Relaxed surfaces of Cu3O10Sr2La2BiRb (P-1)

Miller indices refer to the conventional cell with roughly a = 5.5 Å, b = 5.5 Å, c = 19.5 Å, alpha = 96.9°, beta = 88.7°, gamma = 90.0°. A slab's termination, or an adsorbate's site, needn't be the most stable one. Unless it was free, the lattice is the bulk crystal's, which may come from another functional.

A (001) slab (2 Bi, 6 Cu, 4 La, 20 O, 2 Rb and 4 Sr atoms), relaxed in r2SCAN:
38
Lattice="5.4874 0 0 0.0015 5.499 0 0 0 32.5635" pbc="T T F"
Rb 3.033 0.206 7.947
Bi 0.165 2.832 8.372
O 0.301 0.806 8.705
O 3.625 2.964 8.702
O 0.591 3.263 10.394
O 2.862 0.029 10.624
La 0.517 0.291 11.041
La 3.119 3.187 11.041
Cu 3.15 0.324 12.75
O 4.529 1.705 12.686
O 1.763 1.706 12.783
Cu 0.396 3.062 12.846
O 4.531 4.432 12.786
O 1.753 4.421 12.935
Sr 0.395 0.316 14.567
Sr 3.143 3.061 14.567
Cu 3.142 0.315 16.282
O 1.771 1.689 16.282
O 4.513 1.689 16.268
Cu 0.399 3.064 16.282
O 1.772 4.44 16.296
O 4.514 4.44 16.282
Sr 0.401 0.314 17.997
Sr 3.141 3.067 17.997
O 4.532 1.708 19.628
Cu 0.401 3.067 19.718
Cu 3.133 0.306 19.814
O 1.754 1.697 19.778
O 4.522 4.423 19.78
O 1.755 4.423 19.878
La 0.278 0.338 21.522
La 3.165 2.942 21.522
O 3.421 0.6 21.94
O 0.206 2.866 22.17
O 2.659 3.165 23.861
O 0.497 5.323 23.859
Bi 0.632 3.297 24.191
Rb 3.25 0.424 24.616

A (110) slab (6 Bi, 18 Cu, 12 La, 60 O, 6 Rb and 12 Sr atoms, net moment 0.5 μB), relaxed in r2SCAN with the first 48 atoms held:
114
Lattice="7.7675 0 0 -2.004 19.144 0 0 0 27.3426" pbc="T T F"
O 5.804 12.688 11.645
Cu 1.896 15.04 11.571
O -0.06 15.076 11.567
O 3.853 15.065 11.569
Cu 5.78 15.132 11.562
O -0.045 18.561 11.824
Cu 1.896 18.56 11.824
O 3.837 18.56 11.824
Cu 5.78 18.56 11.824
O -0.008 5.288 12.003
Cu 0.016 2.844 12.086
O 1.943 2.912 12.079
Cu 3.9 2.936 12.077
O 5.857 2.9 12.081
Rb 3.91 7.713 12.605
O 3.915 5.025 12.655
Bi 0.009 7.277 12.728
La -0.141 13.184 13.436
La 3.945 13.18 13.442
O 0.376 10.83 13.485
O 3.434 10.798 13.454
O 1.9 14.826 13.511
O 5.784 15.08 13.485
Sr -0.039 16.705 13.63
Sr 3.839 16.704 13.63
O 1.9 18.4 13.759
O 5.784 18.429 13.763
Sr 1.96 0.98 13.892
Sr 5.849 0.98 13.892
O 3.905 2.605 14.037
O 0.02 2.859 14.011
O 1.544 6.855 14.037
La 2.061 4.5 14.086
La 5.744 4.504 14.08
O 6.255 6.886 14.068
Bi 1.912 10.407 14.794
Rb 5.778 9.972 14.917
O 5.774 12.66 14.867
Cu 5.788 14.748 15.445
O -0.022 14.773 15.443
Cu 1.905 14.84 15.436
O 3.832 14.785 15.441
O 1.928 12.396 15.519
O -0.039 18.268 15.698
Cu 1.904 18.268 15.698
O 3.847 18.269 15.698
Cu 5.788 18.268 15.698
O 3.884 4.996 15.877
O -0.049 18.69 7.873
O 3.84 18.689 7.874
Cu 5.779 18.748 7.942
Cu 1.895 18.767 7.936
Cu 0.009 3.607 8.138
O 1.943 3.315 8.246
O 5.846 3.311 8.247
Cu 3.895 3.42 8.233
Rb -0.033 8.035 8.599
O 0.004 5.354 8.882
O 3.899 5.467 8.852
Bi 3.872 7.526 8.924
O 1.889 15.136 9.496
O -0.455 11.162 9.596
O 4.217 11.222 9.647
O 5.777 14.961 9.605
Sr -0.025 17.015 9.707
Sr 3.816 17.02 9.709
Sr 1.952 1.308 9.828
Sr 5.845 1.308 9.829
La 0.011 13.455 9.797
La 3.756 13.477 9.785
O 1.895 18.646 9.911
O 5.779 18.612 9.908
O 0.013 2.882 10.246
O 3.899 2.97 10.162
La 1.898 4.815 10.206
La 5.883 4.814 10.207
O 2.276 7.383 10.239
O 5.485 7.442 10.217
Bi 5.771 10.662 10.872
Rb 1.872 10.196 11.057
O 1.869 12.889 11.113
O 1.979 2.54 15.977
Cu 3.912 2.537 15.976
O 5.848 2.549 15.974
Cu 0.031 2.617 15.974
O 0.057 4.77 16.427
Rb 0.046 7.48 16.462
Bi 3.922 7.007 16.671
O -0.356 10.321 17.308
O 4.203 10.288 17.328
La 0.029 12.88 17.324
La 3.803 12.881 17.321
O 1.908 14.813 17.277
O 5.79 14.713 17.354
Sr -0.03 16.365 17.566
Sr 3.843 16.364 17.565
O 5.789 18.2 17.645
Sr 1.945 0.643 17.705
Sr 5.873 0.637 17.701
La 1.914 4.212 17.728
La 5.941 4.185 17.741
O 1.906 18.237 17.652
O 3.916 2.709 17.947
O 5.471 6.431 17.9
O 2.376 6.502 17.944
O 0.039 2.534 18.082
Bi 5.814 10.191 18.62
O 5.796 12.251 18.697
O 1.918 12.366 18.663
Rb 1.95 9.671 18.901
Cu 5.795 14.321 19.286
O -0.019 14.481 19.288
O 3.842 14.483 19.288
Cu 1.913 14.132 19.381

A (10-2) slab (6 Bi, 18 Cu, 12 La, 60 O, 6 Rb and 12 Sr atoms, net moment 0.6 μB), relaxed in r2SCAN with the first 55 atoms held:
114
Lattice="5.499 0 0 -2.4315 22.2207 0 0 0 31.1301" pbc="T T F"
Sr 2.749 1.475 12.333
Bi 2.852 12.504 12.347
O 0.821 12.853 12.301
O 1.361 3.785 12.533
O 4.131 3.696 12.587
Cu 0.326 17.789 12.664
La -0.125 5.919 12.898
O 3.048 6.405 12.91
Cu 0 0 13.208
O 0.019 15.816 13.506
La 3.192 16.302 13.518
Cu 2.742 4.432 13.752
O -1.064 18.525 13.829
O 1.707 18.435 13.883
O 2.247 9.368 14.115
Bi 0.216 9.717 14.069
Sr 0.319 20.746 14.082
O 1.376 0.715 14.379
O 4.124 0.702 14.387
Sr 0.004 2.877 14.687
O -0.201 7.764 14.773
O 4.143 4.99 15.046
O 1.359 5.12 14.954
Rb 0.2 13.606 15.026
Cu 3.065 19.266 14.965
La 2.772 7.249 15.138
O 2.966 14.516 15.159
Cu 2.75 1.404 15.565
O 0.103 10.513 15.971
La 0.297 17.78 15.992
Rb 2.869 11.423 16.104
O -1.074 20.04 16.084
Cu 0.004 5.763 16.165
O 1.71 19.909 16.176
O 3.27 17.265 16.357
Sr 3.065 22.152 16.443
O 1.377 2.107 16.743
O 4.125 2.094 16.751
Sr 2.75 4.283 17.048
O 0.822 15.661 17.015
Bi 2.853 15.313 17.061
O 1.362 6.594 17.247
O 4.133 6.504 17.301
Cu 0.327 20.597 17.379
La -0.123 8.727 17.612
O 3.05 9.213 17.624
Cu 0.002 2.808 17.922
O 0.021 18.624 18.221
La 3.194 19.11 18.232
Cu 2.743 7.24 18.466
O -1.062 21.333 18.544
O 1.708 21.244 18.597
Sr 2.752 1.334 18.797
O 2.248 12.177 18.829
Bi 0.217 12.525 18.783
O -0.367 12.927 8.077
Cu 0.538 14.462 8.343
Cu 3.067 19.759 8.672
La 3.235 13.634 8.895
O 1.735 15.638 9.122
O -1.003 15.583 9.276
Sr 0.322 17.815 9.346
O 2.183 6.326 9.522
Bi 0.205 6.871 9.465
O -0.956 20.008 9.63
O 1.6 19.941 9.664
Sr 0.027 0.274 10.029
Rb 0.235 10.89 9.983
Cu 3.092 16.446 10.228
O 4.184 2.229 10.422
O 1.344 2.282 10.405
O 2.999 11.804 10.405
La 2.791 4.315 10.518
O -0.391 5.161 10.466
Cu 0.325 20.798 10.775
O 0.159 7.9 11.271
Cu 0.006 3.004 11.427
Rb 2.887 8.591 11.352
La 0.334 15.028 11.383
O 1.706 17.121 11.425
O -1.063 17.243 11.352
O 3.251 14.466 11.695
Sr 3.066 19.351 11.728
O -1.062 21.522 11.967
O 1.708 21.518 11.966
O 1.387 3.507 19.115
O 4.109 3.502 19.12
Sr -0.003 5.671 19.458
O -0.184 10.569 19.463
O 1.355 7.902 19.707
Cu 3.06 22.066 19.704
O 4.125 7.793 19.785
La 2.731 9.966 19.767
Rb 0.185 16.451 19.788
O 2.91 17.143 19.861
Cu 2.746 4.226 20.263
La 0.274 20.75 20.625
O 1.294 0.626 20.703
O 4.17 0.57 20.721
O 0.076 13.224 20.729
O -2.026 19.881 20.666
Cu -0.028 8.564 20.906
Rb 2.841 14.124 21.137
Sr -0.01 2.749 21.168
O 1.465 4.934 21.314
O 4.024 4.918 21.326
O 0.89 18.735 21.603
Bi 2.865 18.179 21.666
Sr 2.737 6.994 21.759
O 4.072 9.403 21.876
O 1.323 9.341 22.018
La -0.152 11.368 22.211
Cu 2.564 10.475 22.788
O 3.431 12.046 23.017

A (01-2) slab (6 Bi, 18 Cu, 12 La, 60 O, 6 Rb and 12 Sr atoms, net moment 0.6 μB), relaxed in r2SCAN with the first 63 atoms held:
114
Lattice="5.4874 0 0 -0.4001 20.9226 0 0 0 33.0647" pbc="T T F"
Sr -0.004 2.689 12.217
Cu 5.09 17.785 12.619
O 1.372 0.564 12.769
O 4.115 0.576 12.775
Cu 2.751 4.342 12.967
O 5.174 13.084 12.968
Rb 2.448 12.148 13.229
Sr 2.343 19.357 13.325
La 0.118 5.915 13.64
O 2.465 6.407 13.558
O 0.958 17.084 13.793
O 3.721 17.169 13.828
Cu 0 0 14.024
O 1.367 3.753 14.219
O 4.129 3.839 14.255
La 4.969 15.008 14.407
O 2.622 14.516 14.489
Sr 2.745 1.566 14.722
Rb 2.64 8.775 14.819
O -0.087 7.838 15.079
Cu 2.336 16.581 15.08
O 0.973 20.346 15.273
O 3.715 20.359 15.279
Cu -0.003 3.138 15.429
Sr 5.091 18.233 15.83
Bi -0.173 11.37 16
O 1.868 11.68 16.016
La 2.724 4.733 16.284
O 0.959 16.045 16.363
O 3.734 16.175 16.433
O 4.92 13.4 16.454
Cu 2.344 19.797 16.532
O 1.355 2.497 16.631
O 0.169 5.272 16.611
O 4.13 2.627 16.702
La 2.364 13.939 16.78
O 3.221 6.992 17.049
Bi 5.262 7.302 17.065
Sr -0.003 0.439 17.235
Cu 5.091 15.534 17.636
O 0.974 19.236 17.786
O 3.716 19.248 17.792
Cu 2.753 2.091 17.985
O 5.176 10.833 17.986
Rb 2.449 9.897 18.246
Sr 2.344 17.106 18.342
O 2.467 4.156 18.575
La 0.119 3.664 18.658
O 0.959 14.833 18.81
O 3.722 14.918 18.846
Cu 5.089 18.672 19.041
O 1.368 1.503 19.236
O 4.131 1.588 19.272
La 4.971 12.757 19.424
O 2.624 12.265 19.507
Sr 2.346 20.238 19.74
Rb 2.641 6.524 19.836
O -0.086 5.588 20.096
Cu 2.337 14.33 20.097
O 0.974 18.096 20.29
O 3.717 18.108 20.296
Cu -0.001 0.887 20.446
Sr 5.093 15.983 20.847
O 2.069 8.591 7.712
Cu 2.962 7.121 8.248
La 0.168 8.006 8.627
Cu -0.001 1.948 9.232
O 4.153 6.06 9.185
Rb 2.654 10.908 9.318
O 1.425 6.167 9.363
Sr 2.746 3.928 9.694
O -0.038 9.946 9.923
O 1.46 1.772 10.238
O 4.029 1.831 10.256
Cu 0.016 5.413 10.396
Sr -0.377 20.326 10.913
Bi -0.219 13.768 11.027
O 1.797 14.217 10.991
La 2.754 6.966 11.364
Cu 2.748 1.141 11.476
O 0.942 18.375 11.511
O 3.766 18.435 11.525
O 1.358 4.745 11.604
O 4.118 4.857 11.648
O 0.086 7.544 11.681
O 3.159 9.327 11.833
O 4.72 15.607 11.784
La 2.381 16.358 11.825
Bi 5.21 9.607 11.946
La 2.71 2.292 21.256
O 0.384 3.066 21.281
Bi -0.111 9.114 21.263
O 1.942 9.379 21.34
O 5.025 11.18 21.377
O 0.972 13.834 21.424
O 1.3 0.216 21.533
O 4.165 0.28 21.547
O 3.728 13.926 21.472
Cu 2.345 17.528 21.512
La 2.341 11.77 21.735
Bi 5.311 4.9 22.035
O 3.302 4.428 22.071
Sr 5.082 19.087 22.246
O 1.064 16.953 22.639
O 3.623 16.968 22.646
Cu 5.076 13.288 22.673
O 5.145 8.902 23.312
Sr 2.336 14.97 23.329
O 3.677 12.566 23.74
Rb 2.448 7.935 23.884
O 0.926 12.718 23.923
La 4.94 10.807 24.625
Cu 2.163 11.724 24.863
O 3.007 10.262 25.511

A (1-20) slab (10 Bi, 30 Cu, 20 La, 100 O, 10 Rb and 20 Sr atoms, net moment 1.6 μB), relaxed in r2SCAN with the first 69 atoms held:
190
Lattice="12.2768 0 0 -0.7356 19.2346 0 0 0 27.9353" pbc="T T F"
O 3.087 3.696 11.802
O 9.199 3.857 11.807
Rb 1.366 8.713 11.751
Sr 10.306 17.834 11.817
O 1.603 6.046 11.996
Cu 4.167 16.123 12.031
O 10.458 11.949 12.052
O 3.063 0.362 12.221
O 9.202 0.377 12.218
O 4.412 13.698 12.223
La 7.32 5.67 12.307
La 10.406 14.344 12.322
Cu 1.209 3.954 12.401
Sr 7.36 2.153 12.616
Bi 3.873 11.699 12.667
O 2.347 16.04 12.653
O 8.476 16.145 12.659
Cu 1.221 0.451 12.829
O 5.507 3.992 12.999
O 11.636 4.098 13.005
Bi 10.11 8.438 12.991
Sr 6.623 17.984 13.042
La 3.577 5.793 13.336
Cu 0.497 16.183 13.257
O 5.517 0.526 13.44
O 11.656 0.541 13.437
O 9.571 6.44 13.435
La 6.663 14.467 13.351
Cu 9.816 4.014 13.627
O 3.525 8.188 13.606
O 0.103 14.091 13.662
Sr 3.677 2.304 13.841
Rb 0.341 11.424 13.907
O 4.784 16.281 13.851
O 10.896 16.441 13.856
Cu 9.812 0.602 14.049
O 11.884 8.275 14.034
O 7.005 12.163 14.063
O 7.993 3.997 14.241
O 1.828 4.157 14.246
Rb 6.272 9.014 14.191
Sr 2.936 18.135 14.256
O 6.509 6.347 14.435
O 3.087 12.25 14.491
Cu 9.073 16.424 14.47
O 1.831 0.678 14.657
O 7.969 0.663 14.661
La -0.05 5.971 14.746
O 9.318 13.999 14.662
Cu 6.116 4.255 14.84
La 3.035 14.645 14.762
Sr -0.011 2.454 15.055
Bi 8.779 12 15.106
O 7.253 16.341 15.092
O 1.105 16.446 15.098
Cu 6.127 0.752 15.268
O 10.413 4.293 15.438
O 4.265 4.398 15.444
Bi 2.739 8.739 15.43
Sr 11.529 18.285 15.482
Cu 5.403 16.484 15.696
La 8.484 6.094 15.775
La 11.569 14.768 15.79
O 4.285 0.842 15.876
O 10.423 0.827 15.879
O 2.2 6.74 15.874
O 8.431 8.489 16.046
Cu 2.445 4.315 16.066
O 5.01 14.392 16.101
O 7.339 3.715 7.777
O 1.283 0.297 8.053
Sr 8.802 17.421 8.245
O 1.74 3.863 8.339
Cu 2.272 19.199 8.271
Cu 1.95 14.868 8.422
Rb 3.037 10.816 8.647
O 0.742 16.157 8.628
O 7.11 19.007 8.628
Cu 0.006 3.683 8.74
Cu 8.9 4.056 8.675
O 5.812 7.674 8.797
Sr 6.316 1.792 8.919
La 6.225 5.291 8.872
Bi -0.287 8.034 8.882
O 7.059 15.654 8.938
O -0.146 6.039 9.029
Rb 8.447 8.534 9.004
O 6.509 12.548 9.042
O 3.009 13.517 9.043
La 8.492 13.504 9.136
Cu 12.19 0.059 9.159
O 1.695 8.208 9.171
O 9.653 11.457 9.22
O 10.53 3.507 9.262
Sr 5.338 17.58 9.432
O 4.376 0.165 9.471
O 4.37 3.723 9.467
Cu 11.503 15.776 9.534
O 8.502 5.698 9.678
O 9.68 19.049 9.745
La 2.272 5.467 9.818
La 5.161 14.146 9.8
Sr 2.39 2.065 9.987
O 9.653 15.718 9.953
O -0.462 13.535 10.213
Bi 11.4 11.493 10.291
O 3.515 16.008 10.28
Cu 8.558 0.09 10.36
O 0.527 3.708 10.642
Sr 1.64 17.639 10.578
O 6.594 3.717 10.699
Bi 5.201 8.231 10.66
Cu 7.816 15.898 10.775
La 10.753 5.336 10.901
O 0.644 0.267 10.988
O 6.705 0.256 10.991
O 10.923 8 10.994
O 4.766 6.245 11.147
La 1.71 14.141 11.115
Cu 4.869 3.724 11.231
Sr 10.954 1.967 11.265
O 7.888 13.77 11.373
O -0.105 16.032 11.418
O 5.983 16.08 11.417
Rb 7.733 11.05 11.475
Cu 4.873 0.343 11.572
O 7.056 8.093 11.573
O 2.11 11.801 11.623
Rb 5.149 11.632 16.131
O 9.685 16.628 16.179
Sr 8.545 2.613 16.288
O 3.5 16.685 16.346
Cu 2.461 0.844 16.509
O 4.502 8.598 16.467
O 11.785 12.341 16.514
Rb 11.153 9.391 16.628
O 0.628 4.355 16.675
O 6.688 4.387 16.703
O 10.982 6.671 16.705
Sr 7.916 18.471 16.791
O 1.791 14.185 16.922
Cu 1.728 16.709 16.88
La 4.892 6.209 16.997
O 0.583 0.948 17.076
O 6.747 0.932 17.062
O 7.931 12.446 17.06
La 8.123 15.11 17.196
Cu 11.073 4.541 17.317
Bi 1.363 12.206 17.441
O -0.005 16.724 17.393
O 6.069 16.731 17.452
Cu 11.061 1.112 17.725
O 3.107 4.437 17.825
Bi 7.469 8.931 17.8
Sr 4.938 2.627 17.92
O 7.093 6.885 17.883
O 9.238 4.718 18.131
O 2.951 0.98 18.33
O 9.249 1.414 18.348
La 1.448 6.285 18.306
La 4.324 15.028 18.262
Sr 4.115 18.52 18.309
O 10.352 14.777 18.371
Sr 1.302 2.821 18.621
Cu 7.393 4.718 18.563
O 4.81 12.259 18.738
O 2.206 16.692 18.655
O 8.35 16.948 18.789
Cu 7.488 1.116 18.873
La 10.387 6.946 18.946
O 9.217 8.991 18.873
O 0.088 7.899 19.029
O 6.734 14.376 19.033
O 11.828 4.791 19.149
O 3.562 6.951 19.103
Rb 10.371 11.926 19.092
Bi 6.786 12.37 19.094
Sr 0.305 18.66 19.133
La 0.358 15.156 19.229
O 0.738 12.772 19.295
Cu 6.598 16.802 19.331
Rb 3.539 9.645 19.392
Cu 9.976 16.414 19.401
O 11.794 1.432 19.458
O 5.905 4.429 19.548
O 5.928 1.068 19.615
Cu 4.698 5.708 19.754
O 4.887 16.616 19.788
Sr 10.117 3.031 19.851
O 11.526 16.742 20.31

A (01-3) slab (6 Bi, 18 Cu, 12 La, 60 O, 6 Rb and 12 Sr atoms, net moment 0.6 μB), relaxed in r2SCAN with the first 45 atoms held:
114
Lattice="5.4874 0 0 -0.4016 23.7102 0 0 0 29.4097" pbc="T T F"
Cu 2.75 7.728 12.377
Bi -0.176 17.217 12.401
Cu -0.002 3.261 12.491
O 3.218 12.716 12.5
O 1.865 17.517 12.482
Bi 5.259 13.016 12.581
Cu 2.333 22.505 12.605
O 4.917 19.105 13.275
La 0.116 9.124 13.368
O 2.463 9.622 13.392
Sr 2.743 4.644 13.505
O 1.365 6.889 13.476
O 4.128 6.964 13.529
O 1.371 2.434 13.59
O 4.114 2.445 13.598
Sr 0.003 0.251 13.687
La 2.361 19.563 13.708
O 0.956 21.709 13.745
O 3.731 21.821 13.841
O 5.173 16.273 14.228
Rb 2.446 15.302 14.285
Cu -0.004 6.031 14.528
Cu 2.743 1.631 14.705
Cu 5.088 20.941 14.881
Rb 2.638 11.67 15.125
O -0.089 10.699 15.181
O 1.353 5.15 15.568
Sr -0.004 3.011 15.722
O 4.129 5.263 15.664
La 2.723 7.409 15.702
O 1.372 0.816 15.811
O 4.115 0.827 15.82
O 0.956 20.007 15.88
O 3.719 20.083 15.933
Sr 2.341 22.328 15.904
O 2.621 17.35 16.018
La 4.968 17.848 16.042
O 0.167 7.867 16.135
Cu 2.751 4.467 16.805
Bi -0.175 13.956 16.829
Cu 0 0 16.919
O 3.219 9.455 16.927
O 1.867 14.256 16.91
Bi 5.261 9.755 17.008
Cu 2.334 19.243 17.032
Bi -0.229 20.511 8.101
Cu -0.001 6.187 8.204
O 1.743 21.06 8.225
O 2.076 13.027 8.252
Cu 2.973 11.469 8.389
O 4.162 10.212 9.042
La 0.173 12.224 8.989
O 1.467 5.817 9.137
Sr 2.748 8.027 9.07
O 4.028 5.875 9.177
O 1.429 10.267 9.232
O 4.651 22.129 9.245
Sr 0.022 3.33 9.297
La 2.366 22.979 9.402
O 1.33 1.289 9.492
O 4.171 1.343 9.507
Rb 2.433 18.675 9.78
O -0.275 19.377 9.847
Cu 0.022 9.305 10.083
Cu 2.749 4.933 10.206
Cu -0.005 0.472 10.441
Rb 2.68 14.812 10.356
O -0.052 13.848 10.695
O 1.365 8.403 11.125
O 4.123 8.51 11.197
O 1.362 4.097 11.326
O 4.13 4.099 11.326
Sr -0.003 6.271 11.298
La 2.762 10.604 11.37
O 0.926 23.262 11.443
Sr 2.748 1.937 11.473
O 3.724 23.411 11.55
O 2.579 20.641 11.604
La 4.963 21.091 11.563
O 0.141 11.112 11.77
O 4.941 15.852 17.662
O 2.499 6.336 17.791
Sr 2.741 1.316 17.943
O 1.361 3.543 17.868
La 0.127 5.861 17.866
O 4.157 3.69 17.981
O 0.979 22.873 18.035
O 3.702 22.876 18.041
La 2.319 16.4 18.064
O 0.954 18.466 18.212
Sr 5.083 20.698 18.167
O 3.713 18.557 18.29
O 5.143 13.124 18.719
Cu 0.002 2.734 18.975
Rb 2.412 12.176 19.053
Cu 2.339 22.048 19.112
Cu 5.058 17.681 19.33
O -0.124 7.563 19.583
Rb 2.657 8.269 19.642
O 1.298 1.858 19.903
O 4.17 1.914 19.922
La 2.719 3.928 20.031
O 1.058 21.247 20.094
O 3.614 21.261 20.107
O 0.452 4.812 20.175
O 3.658 16.743 20.205
Sr 5.077 23.421 20.165
Sr 2.328 19.154 20.338
La 4.926 14.776 20.402
O 0.917 16.804 20.377
Cu 2.143 15.584 21.03
O 3.009 13.999 21.136
O 3.348 5.859 21.184
Bi 5.317 6.418 21.324

A (1-11) slab (6 Bi, 18 Cu, 12 La, 60 O, 6 Rb and 12 Sr atoms, net moment 0.6 μB), relaxed in r2SCAN with the first 38 atoms held:
114
Lattice="7.7697 0 0 2.4504 19.1825 0 0 0 27.1681" pbc="T T F"
Cu 2.434 18.42 11.816
O 4.377 18.435 11.818
Cu 6.319 18.42 11.816
O 8.261 18.406 11.815
O 5.836 2.567 12.145
Cu 3.856 2.75 12.163
Cu 7.757 2.659 12.154
O 1.906 2.817 12.17
O 4.276 4.867 12.358
O 7.491 5.076 12.416
Bi 8.064 7.106 12.601
Rb 4.024 7.53 12.625
O 8.553 10.723 12.589
La 4.447 13.022 13.132
La 8.326 13.005 13.333
O 4.638 10.609 13.408
O 2.438 14.743 13.39
O 6.32 14.752 13.421
Sr 4.371 16.523 13.583
Sr 8.255 16.524 13.578
O 2.43 18.229 13.75
O 6.315 18.23 13.748
Sr 1.924 0.754 13.914
Sr 5.809 0.753 13.92
O 3.856 2.533 14.108
O 7.744 2.525 14.077
O 1.657 6.668 14.089
La 5.738 4.271 14.165
La 1.847 4.255 14.365
O 5.511 6.553 14.909
Rb 2.27 9.746 14.873
Bi 6 10.171 14.897
O 6.573 12.201 15.082
O 2.019 12.41 15.14
Cu 2.438 14.527 15.335
O 4.389 14.459 15.328
Cu 6.307 14.618 15.344
O 8.228 14.709 15.353
O 4.365 18.607 7.855
O 8.254 18.619 7.859
Cu 2.419 18.661 7.924
Cu 6.313 18.681 7.926
Cu 7.633 3.527 8.237
O 1.818 3.17 8.298
O 5.702 3.231 8.339
Cu 3.766 3.251 8.308
Rb 7.477 7.801 8.526
O 7.642 5.235 9.074
O 3.594 5.455 9.06
Bi 3.389 7.457 9.29
O 6.338 15.009 9.429
O 8.476 11.142 9.537
O 3.932 11.222 9.451
O 2.321 14.89 9.491
La 4.306 13.305 9.61
La 8.13 13.383 9.721
Sr 4.385 16.879 9.657
Sr 8.243 16.903 9.665
Sr 1.889 1.095 9.825
Sr 5.797 1.143 9.878
O 2.43 18.503 9.897
O 6.305 18.527 9.899
O 3.802 2.787 10.213
O 5.211 7.472 10.165
O 7.735 2.721 10.32
La 1.759 4.51 10.345
La 5.667 4.631 10.39
O 1.748 7.063 10.914
Rb 6.164 10.132 10.94
Bi 2.192 10.592 10.898
O 6.085 12.807 11.275
O 2.545 12.65 11.446
Cu 6.282 14.961 11.448
Cu 2.403 14.981 11.461
O 8.241 14.956 11.515
O 4.327 15.054 11.471
Cu 2.438 18.071 15.73
O 4.381 18.06 15.732
Cu 6.324 18.081 15.734
O 8.265 18.094 15.743
O 1.968 2.209 16.048
Cu 3.894 2.296 16.043
O 5.828 2.289 16.008
Cu 7.784 2.314 16.056
O 3.757 4.622 16.072
O 7.967 4.464 16.249
Rb 7.916 7.154 16.549
Bi 4.111 6.691 16.592
O 4.541 10.23 16.612
La 8.414 12.653 17.104
La 4.55 12.782 17.167
O 6.327 14.583 17.181
O 8.852 9.85 17.334
O 2.496 14.5 17.273
Sr 8.274 16.139 17.508
Sr 4.413 16.188 17.564
O 2.451 17.962 17.674
O 6.319 17.988 17.684
Sr 1.916 0.402 17.755
Sr 5.828 0.384 17.76
La 5.948 3.912 17.767
La 1.996 3.982 17.895
O 3.982 2.382 18.033
O 5.596 6.152 17.964
O 7.727 2.263 18.104
O 2.359 6.059 18.064
Bi 2.905 9.848 18.212
O 6.435 12.081 18.444
O 2.712 11.855 18.459
Rb 6.574 9.494 18.925
Cu 2.532 14.078 19.19
O 4.481 14.214 19.213
O 8.363 14.16 19.174
Cu 6.442 13.807 19.256

A (1-10) slab (6 Bi, 18 Cu, 12 La, 60 O, 6 Rb and 12 Sr atoms, net moment 0.6 μB), relaxed in r2SCAN with the first 38 atoms held:
114
Lattice="7.7697 0 0 -1.4427 19.1945 0 0 0 27.1404" pbc="T T F"
Cu -0.008 0.405 11.814
O 1.934 0.39 11.816
Cu 3.877 0.405 11.814
O 5.82 0.419 11.813
O 0.512 16.022 12.189
Cu 6.331 16.09 12.182
Cu 2.431 16.18 12.172
O 4.352 16.272 12.163
O 2.696 13.76 12.403
O 5.912 13.977 12.417
O 5.55 8.141 12.544
Bi 2.123 11.735 12.63
Rb 6.163 11.314 12.692
La 1.861 5.808 13.101
La 5.74 5.833 13.301
O -0.021 4.094 13.395
O 3.867 4.08 13.367
O 1.634 8.193 13.37
Sr 1.932 2.313 13.57
Sr 5.817 2.312 13.564
O -0.012 0.608 13.744
O 3.872 0.607 13.747
Sr 0.486 18.096 13.921
Sr 4.371 18.097 13.927
O 0.783 12.216 14.121
O 2.438 16.315 14.096
O 6.32 16.329 14.124
La 4.447 14.576 14.19
La 0.556 14.601 14.39
Rb 4.024 9.095 14.799
Bi 0.294 8.674 14.861
O 4.638 12.268 14.947
O 4.276 6.433 15.074
O -0.279 6.649 15.088
O 5.836 4.137 15.328
Cu -0.013 4.229 15.319
Cu 3.856 4.32 15.309
O 1.906 4.387 15.302
Cu 0 0.131 7.926
O 1.946 0.203 7.852
Cu 3.891 0.151 7.925
O 5.828 0.19 7.861
Cu 2.558 15.268 8.254
O 0.606 15.643 8.325
Cu 6.423 15.567 8.333
O 4.484 15.586 8.363
Rb 2.781 10.859 8.634
O 6.577 13.422 9.085
O 2.549 13.565 9.116
Bi 6.815 11.435 9.269
O -0.014 3.801 9.406
O 2.349 7.672 9.352
O 3.98 3.937 9.465
O 5.596 7.619 9.538
Sr 1.926 1.958 9.639
La 2.017 5.575 9.585
Sr 5.84 1.908 9.661
La 5.948 5.409 9.657
Sr 0.53 17.739 9.831
O 0.007 0.292 9.897
O 3.881 0.316 9.895
Sr 4.39 17.687 9.882
O 5.04 11.326 10.204
O 6.386 16.051 10.236
O 2.455 16.106 10.338
La 4.509 14.21 10.424
La 0.676 14.327 10.375
Bi 4.145 8.269 10.882
Rb 0.156 8.631 10.922
O 0.643 11.717 10.945
O 0.249 6.018 11.232
Cu 0.03 3.872 11.42
Cu 3.899 3.851 11.436
O 3.719 6.205 11.425
O 1.981 3.769 11.45
O 5.835 3.883 11.488
Cu -0.022 0.765 15.73
O 1.92 0.786 15.729
Cu 3.862 0.775 15.727
O 5.806 0.754 15.738
O 4.349 16.559 16.028
O 6.461 14.208 16.083
Cu 2.387 16.539 16.076
Cu 6.285 16.558 16.062
O 0.437 16.652 16.063
O 2.183 14.397 16.285
O 1.783 8.673 16.578
Rb 2.253 11.768 16.566
Bi 6.036 12.14 16.6
La 1.726 6.066 17.131
La 5.658 6.197 17.065
O -0.033 4.272 17.156
O 3.796 4.348 17.244
O 5.165 8.99 17.283
Sr 5.791 2.718 17.494
Sr 1.883 2.661 17.554
O -0.021 0.864 17.68
O 3.849 0.893 17.669
La 4.225 14.983 17.822
Sr 0.492 18.449 17.765
Sr 4.345 18.491 17.76
La 0.394 14.828 17.915
O 4.589 12.773 17.958
O 6.198 16.473 18.052
O 2.431 16.614 18.12
Bi 3.385 8.941 18.221
O 0.076 12.737 18.153
O -0.145 6.799 18.396
O 3.587 6.948 18.441
Rb -0.347 9.52 18.814
O 5.702 4.709 19.143
O 1.805 4.653 19.182
Cu 3.759 4.789 19.159
Cu -0.152 5.076 19.231
